Relaxed structures: I4/mmm NbGa3(112) on F-43m ZnS(110)

3 cells of NbGa3(112) on 4 of ZnS(110), with [1-10] along [001]; the film is strained by +0.5% and −0.7% in the plane and +0.3% along its normal. The learned potential PET-MAD placed the film on the substrate, for up to three pairs of terminations. DFT then relaxed up to 6 Å on each side of the interface, with the rest of the substrate held and the rest of the film rigid, and the same atoms of each slab alone.

The interface (54 Ga, 18 Nb, 40 S and 40 Zn atoms), relaxed in r2SCAN+rVV10:
152
Lattice="0 5.3705 0 -15.19 0 0 0 0 44.8" pbc="T T F"
S -11.394 4.121 6.736
S -7.597 4.121 6.736
S -3.799 4.121 6.736
S -0.002 4.121 6.736
Zn -13.294 3.067 7.301
Zn -9.497 3.067 7.301
Zn -5.699 3.067 7.301
Zn -1.902 3.067 7.301
Zn -15.188 5.366 8.676
Zn -11.391 5.366 8.676
Zn -7.593 5.366 8.676
Zn -3.796 5.366 8.676
S -13.29 1.343 8.777
S -9.493 1.343 8.777
S -5.695 1.343 8.777
S -1.898 1.343 8.777
S -11.391 4.047 10.634
S -7.594 4.047 10.634
S -3.796 4.047 10.634
S 0.001 4.047 10.634
Zn -13.29 2.696 10.684
Zn -9.493 2.696 10.684
Zn -5.695 2.696 10.684
Zn -1.898 2.696 10.684
Zn -11.393 0 12.554
Zn -7.595 0 12.554
Zn -3.798 0 12.554
Zn 0 0 12.554
S -13.291 1.343 12.554
S -9.494 1.343 12.554
S -5.696 1.343 12.554
S -1.899 1.343 12.554
Zn -13.291 2.685 14.453
Zn -9.494 2.685 14.453
Zn -5.696 2.685 14.453
Zn -1.899 2.685 14.453
S -11.393 4.028 14.453
S -7.595 4.028 14.453
S -3.798 4.028 14.453
S 0 4.028 14.453
Zn -11.393 0 16.352
Zn -7.595 0 16.352
Zn -3.798 0 16.352
Zn 0 0 16.352
S -13.291 1.343 16.352
S -9.494 1.343 16.352
S -5.696 1.343 16.352
S -1.899 1.343 16.352
Zn -13.291 2.685 18.251
Zn -9.494 2.685 18.251
Zn -5.696 2.685 18.251
Zn -1.899 2.685 18.251
S -11.393 4.028 18.251
S -7.595 4.028 18.251
S -3.798 4.028 18.251
S 0 4.028 18.251
Zn -7.603 0.068 20.075
S -9.518 1.336 20.128
S -5.675 1.337 20.139
Zn -0.001 0.004 20.156
S -13.282 1.33 20.153
S -1.911 1.345 20.157
Zn -11.403 5.336 20.18
Zn -3.785 5.353 20.166
S -7.584 4.016 21.892
Zn -9.442 2.648 22.038
Zn -5.723 2.693 22.002
Zn -1.964 2.725 22.044
S -0.002 3.946 21.997
Zn -13.244 2.674 22.068
S -11.337 3.985 22.092
S -3.862 4.059 22.116
S -13.252 1.195 23.834
S -1.971 1.265 23.82
Zn -7.5 5.143 23.812
Zn -0.048 5.311 23.846
S -9.315 1.276 23.873
Zn -3.924 0.045 24.015
S -5.824 1.536 24.005
Zn -11.301 5.284 24.021
Ga -12.635 3.636 26.04
Ga -7.754 3.71 25.972
Ga -2.424 3.619 26.067
Nb -7.623 1.034 26.172
Ga -10.229 2.271 26.268
Ga -4.924 2.283 26.314
Ga -0.024 4.862 26.314
Nb -12.642 0.967 26.375
Nb -2.502 0.957 26.403
Ga -15.153 2.254 26.411
Ga -10.201 4.961 26.394
Ga -5.016 5.006 26.392
Ga -6.25 0.956 28.536
Ga -8.774 2.307 28.536
Nb -6.237 3.634 28.453
Ga -1.057 0.922 28.584
Ga -11.233 0.965 28.606
Ga -13.79 2.296 28.641
Ga -3.64 2.264 28.642
Nb -1.179 3.62 28.639
Ga -8.751 4.946 28.581
Ga -3.666 4.941 28.603
Ga -13.802 4.96 28.563
Nb -11.315 3.651 28.669
Ga -4.879 3.618 30.827
Nb -14.987 0.927 30.918
Nb -9.893 0.942 30.889
Nb -4.869 0.931 30.864
Ga -12.451 2.27 30.911
Ga -7.394 2.275 30.861
Ga -2.322 2.263 30.91
Ga -14.966 3.616 30.87
Ga -9.916 3.627 30.884
Ga -12.454 4.964 30.895
Ga -7.385 4.969 30.872
Ga -2.322 4.953 30.904
Ga -13.607 0.933 33.17
Ga -8.543 0.933 33.17
Ga -3.48 0.933 33.17
Ga -11.075 2.276 33.17
Ga -6.012 2.276 33.17
Ga -0.948 2.276 33.17
Nb -13.607 3.619 33.17
Nb -8.543 3.619 33.17
Nb -3.48 3.619 33.17
Ga -11.075 4.961 33.17
Ga -6.012 4.961 33.17
Ga -0.948 4.961 33.17
Ga -12.289 3.621 35.44
Ga -7.225 3.621 35.44
Ga -2.162 3.621 35.44
Nb -12.212 0.935 35.465
Nb -7.149 0.935 35.465
Nb -2.085 0.935 35.465
Ga -14.763 2.254 35.487
Ga -9.699 2.254 35.487
Ga -4.636 2.254 35.487
Ga -14.762 4.985 35.483
Ga -9.699 4.985 35.483
Ga -4.636 4.985 35.483
Nb -10.853 3.621 37.602
Nb -5.79 3.621 37.602
Nb -0.727 3.621 37.602
Ga -13.349 2.336 37.765
Ga -8.285 2.336 37.765
Ga -3.222 2.336 37.765
Ga -13.352 4.911 37.76
Ga -8.289 4.911 37.76
Ga -3.226 4.911 37.76
Ga -10.812 0.935 38.109
Ga -5.749 0.935 38.109
Ga -0.686 0.935 38.109

The strained slab of I4/mmm NbGa3(112) alone (54 Ga and 18 Nb atoms), relaxed in r2SCAN+rVV10:
72
Lattice="0 5.3705 0 -15.19 0 0 0 0 25.6" pbc="T T F"
Ga -12.602 3.611 6.749
Ga -7.539 3.611 6.749
Ga -2.476 3.611 6.749
Ga -15.175 2.222 7.051
Ga -10.112 2.222 7.051
Ga -5.048 2.222 7.051
Ga -15.175 5 7.051
Ga -10.112 5 7.051
Ga -5.049 5 7.051
Nb -12.603 0.926 7.199
Nb -7.54 0.926 7.199
Nb -2.476 0.926 7.199
Ga -13.761 2.284 9.335
Ga -8.698 2.284 9.335
Ga -3.635 2.284 9.335
Ga -13.761 4.938 9.335
Ga -8.698 4.938 9.335
Ga -3.635 4.938 9.335
Ga -11.152 0.926 9.355
Ga -6.088 0.926 9.355
Ga -1.025 0.926 9.355
Nb -11.258 3.611 9.357
Nb -6.194 3.611 9.357
Nb -1.131 3.611 9.357
Ga -12.409 2.264 11.643
Ga -7.346 2.264 11.643
Ga -2.282 2.264 11.643
Ga -14.929 3.612 11.62
Ga -9.866 3.612 11.62
Ga -4.803 3.612 11.62
Ga -12.409 4.959 11.643
Ga -7.346 4.959 11.643
Ga -2.282 4.959 11.643
Nb -14.941 0.927 11.681
Nb -9.878 0.927 11.681
Nb -4.814 0.927 11.681
Ga -13.569 0.926 13.937
Ga -8.505 0.926 13.937
Ga -3.442 0.926 13.937
Ga -11.037 2.269 13.937
Ga -5.974 2.269 13.937
Ga -0.91 2.269 13.937
Nb -13.569 3.611 13.937
Nb -8.505 3.611 13.937
Nb -3.442 3.611 13.937
Ga -11.037 4.954 13.937
Ga -5.974 4.954 13.937
Ga -0.91 4.954 13.937
Nb -12.174 0.928 16.232
Nb -7.111 0.928 16.232
Nb -2.047 0.928 16.232
Ga -12.251 3.614 16.207
Ga -7.187 3.614 16.207
Ga -2.124 3.614 16.207
Ga -14.725 2.247 16.254
Ga -9.661 2.247 16.254
Ga -4.598 2.247 16.254
Ga -14.724 4.978 16.25
Ga -9.661 4.978 16.25
Ga -4.598 4.978 16.25
Nb -10.815 3.614 18.369
Nb -5.752 3.614 18.369
Nb -0.689 3.614 18.369
Ga -13.311 2.329 18.532
Ga -8.247 2.329 18.532
Ga -3.184 2.329 18.532
Ga -13.314 4.904 18.526
Ga -8.251 4.904 18.526
Ga -3.188 4.904 18.526
Ga -10.774 0.928 18.876
Ga -5.711 0.928 18.876
Ga -0.648 0.928 18.876
